Relaxed surfaces of Pb4TiZr3O12 (R3m)

Miller indices refer to the conventional cell with roughly a = 5.8 Å, c = 29.0 Å. A slab's termination, or an adsorbate's site, needn't be the most stable one. Unless it was free, the lattice is the bulk crystal's, which may come from another functional.

A (10-11) slab (36 O, 12 Pb, 3 Ti and 9 Zr atoms), relaxed in r2SCAN with the first 26 atoms held:
60
Lattice="5.8158 0 0 -2.9079 9.7949 0 0 0 29.8863" pbc="T T F"
Ti 0 0.273 11.785
Pb 2.908 6.902 12.336
O 0 6.255 12.365
O 1.455 1.282 12.462
O 4.361 1.282 12.462
Zr 2.908 2.867 13.038
O 2.908 8.954 13.572
Pb 0 9.441 13.598
O 1.387 3.98 13.736
O 4.429 3.98 13.736
Zr 0 5.572 14.271
Pb 0 2.288 14.843
O 2.908 1.714 14.942
O -1.525 6.708 14.968
O 1.525 6.708 14.968
Zr 2.908 8.306 15.5
O 0 4.392 16.102
Pb 2.908 5.042 16.068
O -1.359 9.414 16.215
O 1.359 9.414 16.215
Ti 2.908 1.137 16.747
O 2.908 7.118 17.327
Pb 0 7.765 17.298
O 1.453 2.146 17.424
O 4.363 2.146 17.424
Zr 0 3.73 18
O 5.432 0.739 7.151
Zr -0.023 2.223 8.339
Pb 2.491 8.684 8.282
O 1.7 3.151 8.473
O 4.455 3.61 8.502
O 0.297 8.622 8.808
Zr 2.89 4.536 9.41
O 1.369 5.847 9.884
O 0.042 0.977 9.966
O -1.499 5.975 10.043
Pb 2.745 0.781 10.126
Zr 0.011 7.365 10.369
O 2.947 3.599 11.129
Pb -0.079 4.28 11.197
O 1.643 8.567 11.22
O -1.355 8.746 11.174
Pb 0.227 0.382 18.47
O 1.664 4.759 18.487
O -0.18 9.786 18.555
O -1.414 4.918 18.872
Zr 2.83 6.492 19.305
O 1.104 7.498 19.643
O 0.255 2.514 19.753
Pb 2.891 3.369 19.962
O -1.821 7.912 20.109
Zr 0.123 9.077 20.569
O 2.48 5.378 21.043
O 4.503 0.497 21.17
Ti 0.091 1.717 21.415
Pb 0.225 5.543 21.4
O 1.511 0.468 21.54
O -0.075 7.783 22.171
O -0.01 3.069 22.449
Pb -2.266 8.23 22.354

A (11-20) slab (48 O, 16 Pb, 4 Ti and 12 Zr atoms), relaxed in r2SCAN with the first 32 atoms held:
80
Lattice="10.0732 0 0 3.3577 9.65 0 0 0 26.6297" pbc="T T F"
Ti 10.073 0.278 11.861
O 1.68 1.155 11.861
Pb 6.715 1.738 11.861
Zr 3.358 2.618 11.861
O 5.114 3.595 11.861
Pb 10.073 4.242 11.861
Zr 6.715 5.072 11.861
O 8.477 6.071 11.861
Pb 3.358 6.713 11.861
Zr 10.073 7.555 11.861
O 11.862 8.524 11.861
Pb 6.715 8.999 11.861
O 7.516 3.595 13.248
O 10.872 6.071 13.244
O 4.142 8.524 13.22
O 4.197 1.155 13.314
O 9.233 1.155 13.316
O 2.479 3.595 13.382
O 5.835 6.071 13.386
O 9.179 8.524 13.41
Ti 5.037 0.278 14.769
O 6.717 1.155 14.769
Pb 1.679 1.738 14.769
Zr 8.394 2.618 14.769
O 10.151 3.595 14.769
Pb 5.037 4.242 14.769
Zr 11.752 5.072 14.769
O 3.44 6.071 14.769
Pb 8.394 6.713 14.769
Zr 5.037 7.555 14.769
O 6.825 8.524 14.769
Pb 11.752 8.999 14.769
Pb 10.637 2.978 6.635
Pb 3.92 5.554 6.594
Pb 7.339 0.342 6.921
Pb 7.421 7.81 6.855
O 1.738 4.905 6.986
O 5.182 7.438 7.037
O 8.446 2.305 7.077
O 5.108 0.129 7.23
O 10.225 3.561 8.716
O 3.492 6.082 8.684
O 6.814 1.125 8.94
O 6.89 8.517 8.884
Zr 1.743 4.977 9.116
Ti 5.09 0.153 9.23
Zr 8.47 2.484 9.186
Zr 5.081 7.475 9.161
O 4.222 1.198 10.404
O 2.513 3.729 10.387
O 7.573 3.67 10.427
O 10.885 6.111 10.4
O 5.829 6.187 10.403
O 9.182 8.622 10.353
O 9.274 1.291 10.51
O 4.138 8.563 10.474
O 4.238 1.291 16.12
O 9.258 1.198 16.225
O 2.536 3.67 16.202
O 7.55 3.729 16.243
O 5.848 6.111 16.23
O 10.866 6.187 16.227
O 9.175 8.563 16.156
O 4.145 8.622 16.277
Ti 0.053 0.153 17.4
Zr 3.433 2.484 17.444
Zr 6.78 4.977 17.513
Zr 10.118 7.475 17.468
O 1.777 1.125 17.69
O 11.927 8.517 17.746
O 5.188 3.561 17.913
O 8.529 6.082 17.946
O 0.072 0.129 19.4
O 3.409 2.305 19.553
O 6.775 4.905 19.643
O 10.218 7.438 19.592
Pb 2.302 0.342 19.708
Pb 12.458 7.81 19.775
Pb 5.6 2.978 19.995
Pb 8.957 5.554 20.036

A (10-11) slab (36 O, 12 Pb, 3 Ti and 9 Zr atoms), relaxed in r2SCAN with the first 25 atoms held:
60
Lattice="5.8158 0 0 -2.9079 9.7949 0 0 0 29.3184" pbc="T T F"
Zr 2.908 8.306 11.894
O 0 4.392 12.496
Pb 2.908 5.042 12.462
O -1.359 9.414 12.609
O 1.359 9.414 12.609
Ti 2.908 1.137 13.142
O 2.908 7.118 13.722
Pb 0 7.765 13.692
O 1.453 2.146 13.819
O 4.363 2.146 13.819
Zr 0 3.73 14.394
O 2.908 0.023 14.928
Pb 0 0.509 14.955
O 1.521 4.844 15.092
O 4.295 4.844 15.092
Zr 2.908 6.436 15.628
Pb 2.908 3.151 16.199
O 0 2.577 16.298
O -1.383 7.571 16.324
O 1.383 7.571 16.324
Zr 0 9.169 16.856
Pb 0 5.905 17.424
O 2.908 5.255 17.458
O 1.359 0.482 17.571
O 4.457 0.482 17.571
Pb 2.315 7.13 7.185
O 1.399 9.094 7.581
O 2.555 3.837 7.699
O -1.895 8.557 7.702
Pb 0.367 4.079 7.777
Ti -0.057 0.244 8.532
O 0.403 6.282 8.73
O 1.608 1.169 8.82
O 4.691 1.773 8.82
Pb -0.195 8.803 9.101
Zr 2.928 2.827 9.327
O 1.109 3.831 9.997
O 2.698 9.216 10.105
O 4.212 4.17 10.262
Zr -0.02 5.592 10.633
Pb -0.16 2.259 11.197
O -1.464 6.788 11.427
O 2.932 1.888 11.502
O 1.508 6.657 11.506
Ti -0.023 1.981 17.97
Pb 2.908 8.507 18.346
O 1.327 3 18.8
O 4.358 2.996 18.79
O 0.063 8.038 18.775
Zr 3.02 4.659 19.44
Pb 2.968 1.41 19.82
O 1.335 5.636 20.124
O -0.025 0.852 20.185
O -1.379 5.809 20.17
Zr 0.049 7.232 20.541
Pb 0.411 3.573 20.905
O 2.68 3.319 21.014
O 1.515 8.211 21.6
O -1.25 8.433 21.592
Zr 2.959 9.437 21.68

A (10-17) slab (48 O, 16 Pb, 4 Ti and 12 Zr atoms), relaxed in r2SCAN with the first 30 atoms held:
80
Lattice="5.8158 0 0 -2.9079 15.2064 0 0 0 27.3348" pbc="T T F"
O 1.383 3.236 11.522
O 4.433 3.236 11.522
O 0 10.749 11.565
Zr 2.908 1.921 11.735
Pb 0 8.306 11.897
O 2.908 7.919 12.194
O 1.521 0.365 12.368
O 4.295 0.365 12.368
Pb 2.908 5.558 12.597
Zr 2.908 14.273 12.566
O 0 5.087 13.042
O -1.455 12.696 13.164
O 1.455 12.696 13.164
Ti 0 11.49 13.31
Pb 0 2.692 13.442
O 2.908 2.222 13.892
O -1.359 9.993 13.897
O 1.359 9.993 13.897
Zr 2.908 8.687 14.078
Pb 0 15.012 14.312
O 1.525 7.128 14.718
O 4.291 7.128 14.718
O 2.908 14.641 14.761
Zr 0 5.814 14.931
Pb 2.908 12.198 15.093
O 0 11.812 15.39
O 1.387 4.258 15.565
O 4.429 4.258 15.565
Zr 2.908 2.959 15.763
Pb 0 9.45 15.794
O 1.252 1.742 7.261
Pb 2.121 3.772 7.293
O -0.295 9.166 7.501
Pb -0.666 7.072 7.647
O 3.859 2.352 7.677
Zr 2.795 0.605 8.007
O 1.515 14.52 7.967
O 3.052 7.078 8.331
O -1.315 14.122 8.262
Zr 2.773 13.184 8.701
O 0.425 4.074 8.942
Pb -0.214 1.836 9.028
Zr -0.073 10.135 9.145
O 1.362 11.665 9.083
O -1.581 11.566 9.227
O 2.773 0.996 9.917
O 1.457 8.854 10.024
Ti 2.879 7.438 10.051
O -1.469 8.811 10.108
Pb -0.24 13.328 10.295
O 2.901 13.626 10.626
O 4.294 6.093 10.688
Zr 0.044 4.744 10.781
O 1.532 6.163 10.758
Pb 2.84 10.648 10.959
O 2.903 8.912 16.338
O 1.396 1.464 16.393
O 4.441 1.562 16.433
Pb 2.916 6.47 16.415
Ti 0.06 0.095 16.521
O 1.257 14.129 16.909
O -0.016 6.522 17.047
O -1.781 13.72 16.994
Zr 0.015 12.629 17.295
Pb 0.023 3.15 17.423
O 2.898 3.583 17.983
Zr 2.89 9.659 18.14
O -1.453 11.115 18.148
O 1.405 11.166 18.092
O 5.724 0.38 18.528
Pb 3.421 0.476 18.518
Zr -0.02 7.046 18.891
Ti 2.902 4.972 19.08
O -1.437 8.558 19.08
O 1.364 8.599 19.075
Pb -2.464 13.495 19.23
O -0.208 13.485 19.218
O 1.401 5.705 19.614
O 4.421 5.663 19.622
Pb -0.008 10.434 19.788

A (11-26) slab (60 O, 20 Pb, 5 Ti and 15 Zr atoms), relaxed in r2SCAN with the first 34 atoms held:
100
Lattice="10.0732 0 0 3.3577 11.267 0 0 0 27.6451" pbc="T T F"
Pb 6.715 1.703 11.592
Pb 8.394 7.395 11.627
Ti 3.358 2.499 12.071
Zr 5.037 8.106 12.056
O 4.142 0.595 12.511
O 5.038 3.251 12.525
O 5.837 6.126 12.481
O 10.874 6.056 12.596
O 6.798 8.962 12.571
O 9.179 0.497 12.673
Pb 10.073 3.75 12.825
Pb 11.752 9.512 12.903
Zr 6.715 4.503 13.279
Zr 8.394 10.232 13.337
O 2.518 2.5 13.771
O 7.554 2.501 13.769
O 8.472 5.34 13.784
O 9.193 8.248 13.756
O 10.183 11.062 13.837
O 4.156 8.175 13.878
Pb 1.679 0.202 14.082
Pb 3.358 5.894 14.118
Zr 10.073 6.605 14.546
Ti 8.394 0.998 14.562
O 10.074 1.75 15.015
O 10.874 4.625 14.972
O 12.537 10.361 15.001
O 5.837 4.555 15.087
O 11.834 7.461 15.062
O 7.5 10.263 15.164
Pb 5.037 2.249 15.316
Pb 6.715 8.011 15.394
Zr 1.679 3.002 15.77
Zr 3.358 8.731 15.828
O 3.981 2.804 7.378
O 5.521 7.889 7.415
Pb 10.593 7.248 7.667
O 11.38 9.297 7.869
Pb 8.758 0.696 8.037
O 8.676 8.326 8.407
Zr 5.249 1.93 8.531
Pb 2.138 3.243 8.519
Zr 6.965 7.275 8.487
O 8.961 11.233 8.61
Pb 3.777 8.763 8.714
O 7.674 5.377 8.762
O 6.985 2.748 8.942
O 3.965 11.066 8.879
O 2.617 5.348 9.007
Zr 10.041 9.724 9.424
Ti 8.398 3.95 9.734
O 9.389 2.175 9.797
O 10.819 7.65 9.948
O 11.522 10.964 10.095
O 4.111 2.039 10.166
O 10.02 4.769 10.169
O 6.08 7.713 10.194
Pb 4.661 5.139 10.387
Pb 6.66 10.949 10.476
Zr 11.65 5.978 10.692
Zr 10.114 0.471 10.796
O 3.441 6.828 11.327
O 9.144 9.669 11.33
O 1.81 1.276 11.408
O 7.636 3.934 11.404
O 2.645 4.061 11.446
O 4.161 9.801 11.352
O 2.38 0.966 16.321
O 7.613 1.149 16.312
O 3.437 3.814 16.252
O 4.103 6.745 16.317
Pb 8.082 4.541 16.42
O 9.302 6.73 16.445
O 5.104 9.562 16.412
Pb 9.742 9.887 16.48
Zr 4.877 5.087 17.199
Ti 6.791 10.749 17.167
O 5.017 0.424 17.442
O 7.661 8.96 17.433
O 6.723 6.08 17.457
Pb 0.487 0.446 17.571
O 10.818 2.937 17.63
O 5.892 3.198 17.581
O 12.382 8.743 17.615
Pb 11.404 6.435 17.674
Zr 6.863 1.485 18.099
Zr 8.177 7.228 18.57
O 5.779 10.803 18.679
O 9.133 5.305 18.821
O 10.66 10.842 18.751
O 3.802 5.151 18.87
O 10.16 7.909 19.036
O 8.33 2.275 19.22
Ti 11.493 9.264 19.183
Zr 9.854 3.558 19.262
Pb 5.003 8.628 19.288
O 6.967 7.726 19.932
Pb 3.413 3.462 20.125
O 12.786 9.284 20.306
O 1.319 3.671 20.454

A (10-14) slab (36 O, 12 Pb, 3 Ti and 9 Zr atoms), relaxed in r2SCAN with the first 20 atoms held:
60
Lattice="5.8158 0 0 0 11.7567 0 0 0 25.5445" pbc="T T F"
Zr 2.908 9.078 11.634
Ti 0 0.228 11.657
Zr 2.908 3.108 11.698
Zr 0 6.081 11.674
O 1.455 1.428 11.845
O 4.361 1.428 11.845
O 1.525 7.404 11.826
O 4.291 7.404 11.826
O 1.359 10.384 11.815
O 4.457 10.384 11.815
O 1.387 4.412 11.86
O 4.429 4.412 11.86
Pb 2.908 6.358 13.526
Pb 0 9.346 13.493
Pb 2.908 0.424 13.565
Pb 0 3.345 13.578
O 0 11.728 13.747
O 0 5.784 13.832
O 2.908 8.772 13.792
O 2.908 2.866 13.91
O 4.354 1.508 7.242
O 1.444 1.549 7.517
O 1.595 4.551 7.481
O 4.359 10.249 7.549
Zr 2.943 2.913 7.639
O 4.401 4.484 7.552
Zr 0.05 5.864 7.605
O 1.439 10.294 7.565
Zr 5.794 0.213 7.697
O 4.383 7.447 7.698
O 1.529 7.498 7.687
Ti 2.869 9.147 7.751
Pb 2.947 6.187 9.069
Pb 5.772 8.897 9.062
O 2.927 9.038 9.532
O 3.082 2.815 9.624
O 0.047 5.73 9.578
O 5.652 0.209 9.671
Pb 5.742 3.301 9.872
Pb 3.032 0.177 10.041
O 1.849 1.117 15.657
O 1.148 4 15.666
O 1.824 6.985 15.709
O 1.035 9.949 15.694
Zr 5.799 0.203 15.86
O 4.555 1.814 15.946
Ti 2.948 3.156 15.874
Zr 5.798 6.041 15.893
Zr 2.898 8.985 15.886
O 4.09 4.612 15.961
O 4.569 7.628 16.035
O 4.083 10.633 15.966
Pb 2.787 0.512 17.677
O 2.539 2.845 17.657
Pb 0.233 3.334 17.695
O 0.487 5.648 17.819
Pb 2.701 6.331 17.794
O 2.376 8.661 17.833
Pb 0.188 9.352 17.819
O 0.493 11.655 17.799

A (11-20) slab (96 O, 32 Pb, 8 Ti and 24 Zr atoms), relaxed in r2SCAN with the first 64 atoms held:
160
Lattice="11.7567 0 0 -0.2489 16.5364 0 0 0 26.8217" pbc="T T F"
Pb 6.358 1.711 11.957
Pb 0.424 1.75 11.957
O 8.772 1.977 11.957
O 2.866 2.095 11.957
Ti 3.105 3.976 11.957
Zr 8.958 3.993 11.957
Pb 0.467 5.811 11.957
Pb 6.222 5.897 11.957
O 2.849 6.065 11.957
O 8.661 6.151 11.957
Zr 3.075 8.087 11.957
Zr 8.862 8.151 11.957
Pb 0.356 9.979 11.957
Pb 6.178 10.018 11.957
O 2.769 10.245 11.957
O 8.62 10.363 11.957
Ti 8.859 12.244 11.957
Zr 2.955 12.261 11.957
Pb 6.221 14.08 11.957
Pb 0.219 14.165 11.957
O 8.603 14.334 11.957
O 2.658 14.419 11.957
Zr 2.859 16.419 11.957
Zr 8.829 16.355 11.957
O 7.404 0.011 13.34
O 1.504 4.134 13.316
O 7.289 4.179 13.344
O 1.401 8.279 13.34
O 1.286 12.448 13.344
O 7.258 12.402 13.316
O 1.428 0.029 13.41
O 4.305 4.164 13.412
O 7.182 8.298 13.41
O 10.059 12.432 13.412
O 4.412 0.045 13.478
O 10.384 -0.001 13.506
O 10.281 4.145 13.482
O 4.381 8.268 13.506
O 10.166 8.313 13.478
O 4.278 12.413 13.482
Pb 9.346 1.677 14.865
Pb 3.345 1.763 14.865
O -0.028 1.931 14.865
O 5.784 2.017 14.865
Zr 0.198 3.953 14.865
Zr 5.985 4.017 14.865
Pb 9.235 5.845 14.865
Pb 3.301 5.884 14.865
O 11.649 6.111 14.865
O 5.743 6.229 14.865
Zr 0.078 8.127 14.865
Ti 5.982 8.11 14.865
Pb 3.344 9.946 14.865
Pb 9.099 10.031 14.865
O 5.726 10.199 14.865
O 11.538 10.285 14.865
Zr 5.952 12.221 14.865
Zr -0.018 12.285 14.865
Pb 3.233 14.114 14.865
Pb 9.055 14.152 14.865
O 5.646 14.379 14.865
O 11.497 14.497 14.865
Ti -0.021 16.378 14.865
Zr 5.832 16.395 14.865
Pb 8.618 2.482 6.69
Pb 8.46 10.032 7.033
O 7.258 4.045 7.564
O 7.544 11.817 7.728
O 4.433 16.512 7.742
O 7.911 0.661 7.783
O 7.267 8.421 7.837
O 11.08 13.001 7.846
O 10.031 3.855 7.879
O 11.385 15.881 7.857
O 4.065 3.958 8.038
Pb 9.62 14.607 8.11
O 11.474 9.88 8.482
O 0.153 6.119 8.571
Pb 3.514 1.694 8.748
Pb 8.603 5.527 8.669
Pb 3.548 14.761 8.832
Zr 6.436 0.035 8.863
O 5.802 14.276 8.872
O 0.303 2.097 8.972
Zr 5.84 4.012 8.975
O 5.559 10.192 8.962
Zr 11.62 4.08 9.065
O 5.771 6.318 9.058
Zr 6.185 12.236 9.087
Pb 3.146 5.685 9.186
Zr -0.069 8.006 9.219
Ti 6.092 8.158 9.186
Zr 11.473 11.775 9.231
Ti 0.07 0.325 9.304
O 5.771 2.006 9.332
Pb 3.373 10.234 9.303
O 4.281 8.356 10.324
O 4.227 12.182 10.311
O 1.588 4.276 10.438
O 7.414 4.322 10.438
O 4.131 16.329 10.415
O 10.151 16.413 10.359
O 10.227 8.096 10.453
O 1.379 8.277 10.509
O 1.237 12.229 10.479
O 10.095 12.29 10.549
O 1.183 16.481 10.52
O 10.48 4.297 10.624
O 4.421 4.284 10.695
O 7.136 8.278 10.656
O 7.229 12.322 10.697
O 7.065 16.44 10.703
O 4.289 8.142 16.072
O 10.001 8.077 16.074
O 4.235 12.415 16.128
O 9.973 12.353 16.146
O 1.685 4.087 16.241
O 1.308 16.507 16.154
O 10.327 4.119 16.329
O 10.087 16.492 16.263
O 4.595 0.097 16.441
O 7.44 0.286 16.355
O 7.412 3.93 16.364
O 4.571 4.07 16.43
O 7.076 8.022 16.409
O 1.238 12.513 16.41
O 1.227 8.102 16.558
O 7.186 12.552 16.676
Pb 5.602 2.005 17.453
Ti 8.85 11.915 17.531
O 3.347 2.096 17.577
Ti 2.867 4.041 17.581
Zr 8.896 4.034 17.62
Pb 5.812 6.378 17.642
Zr 8.928 0.205 17.669
O 3.194 5.97 17.712
Zr 8.961 8.048 17.707
O 8.629 10.109 17.666
O 3.169 10.224 17.656
Zr 2.554 16.468 17.652
O 2.922 14.499 17.846
Zr 3.148 8.104 17.879
Zr 3.001 12.387 17.913
Pb 5.945 14.146 17.928
Pb 5.561 10.292 17.984
O 8.633 5.998 18.12
Pb -0.014 13.631 18.29
O 8.976 2.171 18.389
Pb 0.346 6.609 18.387
Pb 0.422 9.978 18.351
O 8.109 15.183 18.553
O 4.916 8.141 18.809
O 10.526 8.156 18.855
O 4.782 12.346 18.868
O 9.791 12.472 18.867
O 1.969 3.807 19.141
O 1.387 12.157 19.12
O 1.631 8.221 19.232
O 1.824 0.441 19.288
Pb 0.942 2.179 20.075
